Relaxed structures: CoPTe

Films of CoPTe with (100) faces were cut to different thicknesses. Each has the bulk's composition, and bare surfaces. Indices refer to the conventional cell of the ordered crystal (Pmn21). The in-plane lattice was held at the bulk's, and all atoms relaxed.

The (100) surface of CoPTe (Pmn21), 3.6 Å film, relaxed in r2SCAN:
6
Lattice="4.7996 0 0 0 5.8378 0 0 0 14.8032" pbc="T T F"
Te 0.436 4.958 5.983
P 2.085 0.94 6.79
Co 1.155 2.814 7.133
Co 3.644 5.733 7.67
P 2.714 3.859 8.014
Te 4.363 2.039 8.82

The (100) surface of CoPTe (Pmn21), 3.6 Å film, relaxed in PBEsol:
6
Lattice="4.7571 0 0 0 5.7826 0 0 0 14.8032" pbc="T T F"
Te 0.428 4.889 5.969
P 2.051 0.937 6.856
Co 1.113 2.803 7.139
Co 3.644 5.695 7.664
P 2.706 3.828 7.947
Te 4.329 1.998 8.835

The (100) surface of CoPTe (Pmn21), 5.4 Å film, relaxed in r2SCAN:
9
Lattice="4.7996 0 0 0 5.8378 0 0 0 16.6063" pbc="T T F"
Te 0.311 5.032 6.22
P 2.145 0.824 6.78
Co 1.405 2.841 6.787
Te 4.521 2.142 8.303
P 2.555 3.76 8.303
Co 3.44 5.758 8.303
P 2.145 0.824 9.826
Co 1.405 2.841 9.82
Te 0.311 5.032 10.386

The (100) surface of CoPTe (Pmn21), 5.4 Å film, relaxed in PBEsol:
9
Lattice="4.7571 0 0 0 5.7826 0 0 0 16.6063" pbc="T T F"
Te 0.278 4.967 6.263
P 2.121 0.818 6.821
Co 1.41 2.823 6.792
Te 4.493 2.116 8.303
P 2.533 3.749 8.303
Co 3.434 5.7 8.303
P 2.121 0.818 9.786
Co 1.41 2.823 9.815
Te 0.278 4.967 10.343

The (100) surface of CoPTe (Pmn21), 7.2 Å film, relaxed in r2SCAN:
12
Lattice="4.7996 0 0 0 5.8378 0 0 0 18.4095" pbc="T T F"
Te 0.289 5.03 6.204
P 2.131 0.855 6.746
Co 1.371 2.861 6.778
Te 4.546 2.137 8.337
Co 3.405 5.765 8.282
P 2.528 3.694 8.364
P 2.272 0.776 10.045
Co 1.394 2.847 10.128
Te 0.254 5.056 10.072
Co 3.428 5.78 11.631
P 2.669 3.774 11.664
Te 4.511 2.111 12.206

The (100) surface of CoPTe (Pmn21), 7.2 Å film, relaxed in PBEsol:
12
Lattice="4.7571 0 0 0 5.7826 0 0 0 18.4095" pbc="T T F"
Te 0.243 4.965 6.27
P 2.095 0.849 6.802
Co 1.366 2.843 6.787
Te 4.513 2.106 8.342
Co 3.375 5.707 8.298
P 2.498 3.68 8.363
P 2.259 0.789 10.047
Co 1.382 2.816 10.111
Te 0.244 4.998 10.067
P 2.662 3.74 11.608
Co 3.391 5.734 11.623
Te 4.514 2.073 12.139

The (100) surface of CoPTe (Pmn21), 9.0 Å film, relaxed in r2SCAN:
15
Lattice="4.7996 0 0 0 5.8378 0 0 0 20.2126" pbc="T T F"
Te 0.3 5.026 6.2
P 2.147 0.846 6.759
Co 1.403 2.868 6.778
Te 4.554 2.138 8.295
Co 3.423 5.768 8.304
P 2.543 3.725 8.368
P 2.269 0.726 10.106
Co 1.389 2.859 10.106
Te 0.236 5.069 10.106
P 2.543 3.725 11.845
Te 4.554 2.138 11.917
Co 3.423 5.768 11.908
Co 1.403 2.868 13.435
P 2.147 0.846 13.454
Te 0.3 5.026 14.013

The (100) surface of CoPTe (Pmn21), 9.0 Å film, relaxed in PBEsol:
15
Lattice="4.7571 0 0 0 5.7826 0 0 0 20.2126" pbc="T T F"
Te 0.258 4.958 6.275
P 2.116 0.84 6.827
Co 1.403 2.848 6.809
Te 4.524 2.109 8.317
Co 3.405 5.712 8.326
P 2.52 3.712 8.382
P 2.268 0.737 10.106
Co 1.394 2.825 10.106
Te 0.236 5.009 10.106
P 2.52 3.712 11.831
Te 4.524 2.109 11.895
Co 3.405 5.712 11.886
P 2.116 0.84 13.386
Co 1.403 2.848 13.404
Te 0.258 4.958 13.938
